Relaxed surfaces of Ca2CdAs2 (Cm)

Miller indices refer to the conventional cell with roughly a = 21.5 Å, b = 4.3 Å, c = 14.4 Å, beta = 110.0°. A slab's termination, or an adsorbate's site, needn't be the most stable one. Unless it was free, the lattice is the bulk crystal's, which may come from another functional.

A (010) slab with OH added as an adsorbate (40 As, 40 Ca, 20 Cd, 1 H and 1 O atoms, net moment 0.8 μB), relaxed in RPBE with the first 50 atoms held:
102
Lattice="14.6768 0 0 -7.1842 20.6779 0 0 0 21.5722" pbc="T T F"
As 1.379 2.982 5.826
As -1.755 19.332 5.775
As 10.014 3.087 5.949
As 6.849 18.059 5.851
Cd 8.588 9.8 6.245
Cd 0.751 18.387 6.182
Ca 0.162 0.154 6.32
Ca 3.764 1.355 6.298
Ca 13.244 3.462 6.314
Cd 4.205 7.617 6.311
As -1.638 9.385 6.305
As 5.832 9.9 6.272
As 2.05 11.677 6.272
Cd 4.634 12.376 6.25
As 9.241 12.385 6.251
Cd 0.373 13.744 6.252
As 1.849 16.037 6.38
As 5.772 5.528 6.469
Ca 10.509 6.101 6.51
Ca 7.452 15.1 6.495
Ca -4.596 18.165 6.464
Ca 11.184 0.28 6.574
Ca 7.575 0.941 6.588
Ca 0.079 7.085 6.58
Ca -3.558 14.378 6.63
As 13.057 1.409 8.444
As 5.604 1.844 8.444
Cd 1.102 2.322 8.444
Cd 10.945 3.279 8.444
Ca 7.406 4.211 8.444
Ca 3.704 4.827 8.444
As -1.82 5.524 8.444
As 2.169 7.803 8.444
Ca 6.458 7.76 8.444
As 9.407 7.959 8.444
Cd -2.429 8.146 8.444
Ca 3.746 10.33 8.444
Ca 0.255 10.515 8.444
Ca -3.479 11.215 8.444
Ca 7.394 11.747 8.444
As -1.542 13.634 8.444
Ca 2.501 13.878 8.444
As 5.484 14.141 8.444
As -5.154 16.038 8.444
Ca -0.33 16.493 8.444
Ca 3.94 17.181 8.444
Cd 7.526 17.923 8.444
Cd -2.109 19.822 8.444
As 2.157 19.916 8.444
As -5.094 20.261 8.444
Ca 10.543 5.953 10.498
Cd 1.448 18.403 10.514
Ca 3.573 1.439 10.586
Ca 13.447 3.515 10.641
As 2.109 11.683 10.586
As 9.349 12.394 10.584
Cd -0.032 13.586 10.631
Ca -4.396 18.111 10.566
Ca 7.379 20.607 10.596
As 1.7 3.825 10.723
As 6 5.728 10.693
Cd 3.712 7.625 10.698
Cd 8.827 9.537 10.696
As 5.874 10.041 10.672
Cd 4.756 12.792 10.703
Ca 7.401 15.146 10.73
As 1.879 15.731 10.652
As 5.952 18.062 10.678
As -1.491 18.443 10.719
As 9.54 3.026 10.756
Ca 0.094 6.924 10.845
Ca -3.369 14.64 10.758
Ca 7.319 0.632 10.863
As -1.693 9.506 10.885
Ca 11.03 0.105 11.086
Ca 7.46 3.946 12.434
Ca -3.459 11.369 12.523
Ca 3.986 16.876 12.451
Ca 3.848 4.73 12.566
Ca 6.36 7.885 12.644
As 12.631 5.731 12.676
Ca 0.169 10.914 12.687
Ca 7.427 11.817 12.698
As -5.138 15.914 12.745
Ca -0.111 16.733 12.679
Cd 7.921 17.957 12.706
As -5.142 20.204 12.748
Cd 0.921 2.012 12.801
As 5.465 2.039 12.834
Cd 11.429 8.046 12.838
Ca 3.694 10.428 12.832
As 13.045 1.317 12.889
Cd 11.383 3.383 12.93
Ca 2.246 13.6 12.943
Cd -2.452 20.169 12.885
As -1.169 13.66 13.023
As 2.029 19.165 12.956
As 5.264 13.881 13.071
As 3.29 7.58 13.316
As 9.088 9.22 13.404
O 1.994 11.504 14.023
H 1.951 11.439 14.99

A (010) slab with OH added as an adsorbate (40 As, 40 Ca, 20 Cd, 1 H and 1 O atoms, net moment 0.3 μB), relaxed in RPBE with the first 50 atoms held:
102
Lattice="14.6768 0 0 -7.1842 20.6779 0 0 0 21.5722" pbc="T T F"
As 1.379 2.982 5.826
As -1.755 19.332 5.775
As 10.014 3.087 5.949
As 6.849 18.059 5.851
Cd 8.588 9.8 6.245
Cd 0.751 18.387 6.182
Ca 0.162 0.154 6.32
Ca 3.764 1.355 6.298
Ca 13.244 3.462 6.314
Cd 4.205 7.617 6.311
As -1.638 9.385 6.305
As 5.832 9.9 6.272
As 2.05 11.677 6.272
Cd 4.634 12.376 6.25
As 9.241 12.385 6.251
Cd 0.373 13.744 6.252
As 1.849 16.037 6.38
As 5.772 5.528 6.469
Ca 10.509 6.101 6.51
Ca 7.452 15.1 6.495
Ca -4.596 18.165 6.464
Ca 11.184 0.28 6.574
Ca 7.575 0.941 6.588
Ca 0.079 7.085 6.58
Ca -3.558 14.378 6.63
As 13.057 1.409 8.444
As 5.604 1.844 8.444
Cd 1.102 2.322 8.444
Cd 10.945 3.279 8.444
Ca 7.406 4.211 8.444
Ca 3.704 4.827 8.444
As -1.82 5.524 8.444
As 2.169 7.803 8.444
Ca 6.458 7.76 8.444
As 9.407 7.959 8.444
Cd -2.429 8.146 8.444
Ca 3.746 10.33 8.444
Ca 0.255 10.515 8.444
Ca -3.479 11.215 8.444
Ca 7.394 11.747 8.444
As -1.542 13.634 8.444
Ca 2.501 13.878 8.444
As 5.484 14.141 8.444
As -5.154 16.038 8.444
Ca -0.33 16.493 8.444
Ca 3.94 17.181 8.444
Cd 7.526 17.923 8.444
Cd -2.109 19.822 8.444
As 2.157 19.916 8.444
As -5.094 20.261 8.444
As 9.416 12.465 10.55
Cd 1.351 18.428 10.462
Ca 3.579 1.443 10.648
Ca 13.403 3.566 10.624
As 2.179 11.698 10.621
Ca -3.371 14.759 10.627
Ca -4.355 18.156 10.624
As -1.487 18.314 10.581
Ca 7.302 20.594 10.599
As 9.427 2.968 10.698
As 1.659 3.798 10.724
As 5.733 5.74 10.663
Ca 10.298 5.927 10.735
Cd 3.795 7.782 10.71
Cd 9.14 9.69 10.668
As 5.986 9.969 10.66
Cd 4.854 12.827 10.731
Cd -0.108 13.421 10.664
Ca 7.523 15.157 10.655
As 1.948 15.78 10.663
As 5.983 17.984 10.71
As -1.689 9.596 10.758
Ca 10.919 0.239 10.95
Ca 0.19 6.895 10.884
Ca 7.179 0.557 11.186
Ca 7.493 4.179 12.431
Ca 7.137 7.771 12.359
Ca 0.418 10.342 12.521
Ca -3.223 11.562 12.522
Ca 3.832 17.204 12.471
Ca 3.617 4.992 12.572
O 8.672 6.088 12.643
Ca -0.185 16.738 12.634
As 12.609 5.721 12.686
Ca 7.594 11.832 12.75
As -5.08 15.883 12.675
As -5.273 20.22 12.747
Cd 0.776 2.049 12.763
Cd 11.635 8.157 12.774
Ca 4.008 10.447 12.753
Ca 2.207 13.725 12.79
Cd 7.925 17.862 12.767
As 12.926 1.314 12.862
Cd 11.28 3.381 12.86
As 1.873 19.348 12.891
As 5.351 2.383 12.957
As 2.368 7.907 12.973
As -0.86 13.499 13.189
H 9.309 6.371 13.324
As 5.094 13.363 13.332
As 9.393 9.499 13.439
Cd 4.046 0.425 13.885

A (010) slab with OH added as an adsorbate (40 As, 40 Ca, 20 Cd, 1 H and 1 O atoms, net moment 0.2 μB), relaxed in RPBE with the first 50 atoms held:
102
Lattice="14.6768 0 0 -7.1842 20.6779 0 0 0 21.5722" pbc="T T F"
As 1.379 2.982 5.826
As -1.755 19.332 5.775
As 10.014 3.087 5.949
As 6.849 18.059 5.851
Cd 8.588 9.8 6.245
Cd 0.751 18.387 6.182
Ca 0.162 0.154 6.32
Ca 3.764 1.355 6.298
Ca 13.244 3.462 6.314
Cd 4.205 7.617 6.311
As -1.638 9.385 6.305
As 5.832 9.9 6.272
As 2.05 11.677 6.272
Cd 4.634 12.376 6.25
As 9.241 12.385 6.251
Cd 0.373 13.744 6.252
As 1.849 16.037 6.38
As 5.772 5.528 6.469
Ca 10.509 6.101 6.51
Ca 7.452 15.1 6.495
Ca -4.596 18.165 6.464
Ca 11.184 0.28 6.574
Ca 7.575 0.941 6.588
Ca 0.079 7.085 6.58
Ca -3.558 14.378 6.63
As 13.057 1.409 8.444
As 5.604 1.844 8.444
Cd 1.102 2.322 8.444
Cd 10.945 3.279 8.444
Ca 7.406 4.211 8.444
Ca 3.704 4.827 8.444
As -1.82 5.524 8.444
As 2.169 7.803 8.444
Ca 6.458 7.76 8.444
As 9.407 7.959 8.444
Cd -2.429 8.146 8.444
Ca 3.746 10.33 8.444
Ca 0.255 10.515 8.444
Ca -3.479 11.215 8.444
Ca 7.394 11.747 8.444
As -1.542 13.634 8.444
Ca 2.501 13.878 8.444
As 5.484 14.141 8.444
As -5.154 16.038 8.444
Ca -0.33 16.493 8.444
Ca 3.94 17.181 8.444
Cd 7.526 17.923 8.444
Cd -2.109 19.822 8.444
As 2.157 19.916 8.444
As -5.094 20.261 8.444
Ca 10.601 5.982 10.488
Cd 1.332 18.449 10.469
Ca 3.553 1.412 10.635
Ca 13.428 3.55 10.63
As 2.166 11.701 10.615
As 9.399 12.419 10.558
Ca -3.39 14.718 10.643
Ca -4.362 18.137 10.627
As -1.497 18.321 10.578
Ca 7.275 20.58 10.609
As 9.409 3.135 10.73
As 1.668 3.797 10.723
As 5.787 5.746 10.669
Cd 3.825 7.763 10.706
Cd 9.007 9.616 10.689
As 5.973 9.963 10.673
Cd 4.856 12.819 10.728
Cd -0.115 13.416 10.661
Ca 7.523 15.145 10.658
As 1.936 15.796 10.667
As 5.982 17.963 10.707
As -1.713 9.529 10.778
Ca 0.241 6.902 10.897
Ca 10.877 0.32 10.953
Ca 7.155 0.602 11.156
Ca 0.395 10.341 12.514
Ca -3.255 11.487 12.505
Ca 3.806 17.259 12.467
Ca 7.443 4.217 12.641
Ca 3.646 4.982 12.567
Ca 6.92 7.751 12.631
Ca -0.218 16.728 12.619
As 12.651 5.733 12.692
Ca 3.976 10.468 12.743
As -5.083 15.874 12.678
As -5.295 20.203 12.749
Cd 0.773 2.034 12.767
Cd 11.274 3.445 12.849
Cd 11.513 8.073 12.843
Ca 7.572 11.825 12.755
Ca 2.197 13.734 12.785
Cd 7.916 17.846 12.77
As 12.904 1.346 12.854
As 5.317 2.348 12.896
As 1.857 19.408 12.878
As 2.403 7.904 12.976
As -0.888 13.475 13.177
As 5.078 13.359 13.332
As 9.324 9.445 13.439
O 7.652 6.033 13.85
Cd 4.03 0.409 13.885
H 8.299 6.281 14.527

A (010) slab (40 As, 40 Ca and 20 Cd atoms), relaxed in RPBE with the first 50 atoms held:
100
Lattice="14.6768 0 0 -7.1842 20.6779 0 0 0 21.5722" pbc="T T F"
As 1.379 2.982 5.826
As -1.755 19.332 5.775
As 10.014 3.087 5.949
As 6.849 18.059 5.851
Cd 8.588 9.8 6.245
Cd 0.751 18.387 6.182
Ca 0.162 0.154 6.32
Ca 3.764 1.355 6.298
Ca 13.244 3.462 6.314
Cd 4.205 7.617 6.311
As -1.638 9.385 6.305
As 5.832 9.9 6.272
As 2.05 11.677 6.272
Cd 4.634 12.376 6.25
As 9.241 12.385 6.251
Cd 0.373 13.744 6.252
As 1.849 16.037 6.38
As 5.772 5.528 6.469
Ca 10.509 6.101 6.51
Ca 7.452 15.1 6.495
Ca -4.596 18.165 6.464
Ca 11.184 0.28 6.574
Ca 7.575 0.941 6.588
Ca 0.079 7.085 6.58
Ca -3.558 14.378 6.63
As 13.057 1.409 8.444
As 5.604 1.844 8.444
Cd 1.102 2.322 8.444
Cd 10.945 3.279 8.444
Ca 7.406 4.211 8.444
Ca 3.704 4.827 8.444
As -1.82 5.524 8.444
As 2.169 7.803 8.444
Ca 6.458 7.76 8.444
As 9.407 7.959 8.444
Cd -2.429 8.146 8.444
Ca 3.746 10.33 8.444
Ca 0.255 10.515 8.444
Ca -3.479 11.215 8.444
Ca 7.394 11.747 8.444
As -1.542 13.634 8.444
Ca 2.501 13.878 8.444
As 5.484 14.141 8.444
As -5.154 16.038 8.444
Ca -0.33 16.493 8.444
Ca 3.94 17.181 8.444
Cd 7.526 17.923 8.444
Cd -2.109 19.822 8.444
As 2.157 19.916 8.444
As -5.094 20.261 8.444
Ca 10.568 5.969 10.487
Cd 1.437 18.429 10.503
Ca 3.557 1.47 10.597
Ca 13.426 3.486 10.643
As 5.943 10.045 10.634
As 2.147 11.655 10.634
As 9.402 12.319 10.584
Ca -4.366 18.109 10.621
Ca 7.37 20.576 10.612
As 1.677 3.855 10.726
As 5.919 5.763 10.728
Cd 3.69 7.716 10.699
Cd 8.873 9.527 10.696
Cd 4.821 12.856 10.7
Cd -0.167 13.398 10.683
Ca -3.471 14.636 10.679
Ca 7.478 15.187 10.703
As 1.812 15.737 10.661
As 5.959 18.017 10.697
As -1.47 18.489 10.727
As 9.514 3.058 10.753
Ca 0.091 6.825 10.751
As -1.704 9.427 10.846
Ca 7.285 0.664 10.875
Ca 11.012 0.131 11.065
Ca 7.433 3.994 12.435
Ca -3.329 11.334 12.533
Ca 3.939 16.939 12.459
Ca 3.759 4.836 12.587
Ca 6.379 7.929 12.633
Ca 0.312 10.452 12.56
As 12.64 5.71 12.69
Ca 3.976 10.582 12.744
Ca 7.548 11.868 12.746
As -5.108 15.885 12.652
Ca -0.081 16.881 12.724
Cd 0.898 2.028 12.797
As 5.434 2.105 12.844
Ca 2.127 13.706 12.795
Cd 7.989 17.938 12.773
As -5.159 20.241 12.767
As 13.023 1.302 12.883
Cd 11.37 3.375 12.933
Cd 11.401 7.989 12.896
Cd -2.482 20.237 12.929
As 2.017 19.192 12.959
As -0.897 13.261 13.225
As 3.102 7.82 13.281
As 5.071 13.559 13.255
As 9.097 9.213 13.417
